Relaxed crystal structures

Zr5Se8 (Cm), relaxed in r2SCAN+rVV10:
{"group": "Cm", "cell": {"a": 25.493, "b": 3.732, "c": 6.46, "beta": 94.16}, "sites": [["Zr", "2a", 0, 0, 0], ["Zr", "2a", 0.1227, 0, 0.3792], ["Zr", "2a", 0.2575, 0, 0.7576], ["Zr", "2a", 0.5058, 0, 0.4963], ["Zr", "2a", 0.7567, 0, 0.2555], ["Se", "2a", 0.0707, 0, 0.7045], ["Se", "2a", 0.1909, 0, 0.0654], ["Se", "2a", 0.3185, 0, 0.4405], ["Se", "2a", 0.4383, 0, 0.1493], ["Se", "2a", 0.5709, 0, 0.1602], ["Se", "2a", 0.6898, 0, 0.575], ["Se", "2a", 0.8194, 0, 0.9407], ["Se", "2a", 0.9405, 0, 0.6397]]}

Nb5Se8 (C2/m), relaxed in LDA:
{"group": "C2/m", "cell": {"a": 26.14, "b": 3.35, "c": 5.927, "beta": 102.15}, "sites": [["Nb", "2a", 0, 0, 0], ["Nb", "4i", 0.1302, 0, 0.1279], ["Nb", "4i", 0.3695, 0, 0.3613], ["Se", "4i", 0.0638, 0, 0.734], ["Se", "4i", 0.1959, 0, 0.8629], ["Se", "4i", 0.3055, 0, 0.6402], ["Se", "4i", 0.436, 0, 0.7523]]}

Ti5Se8 (C2/m), relaxed in r2SCAN+rVV10:
{"group": "C2/m", "cell": {"a": 11.901, "b": 7.236, "c": 8.535, "beta": 133.25}, "sites": [["Ti", "2a", 0, 0, 0], ["Ti", "4h", 0, 0.2778, 0.5], ["Ti", "4i", 0.2527, 0, 0.0123], ["Se", "4i", 0.0371, 0, 0.3345], ["Se", "4i", 0.4552, 0, 0.6759], ["Se", "8j", 0.2072, 0.2524, 0.1727]]}
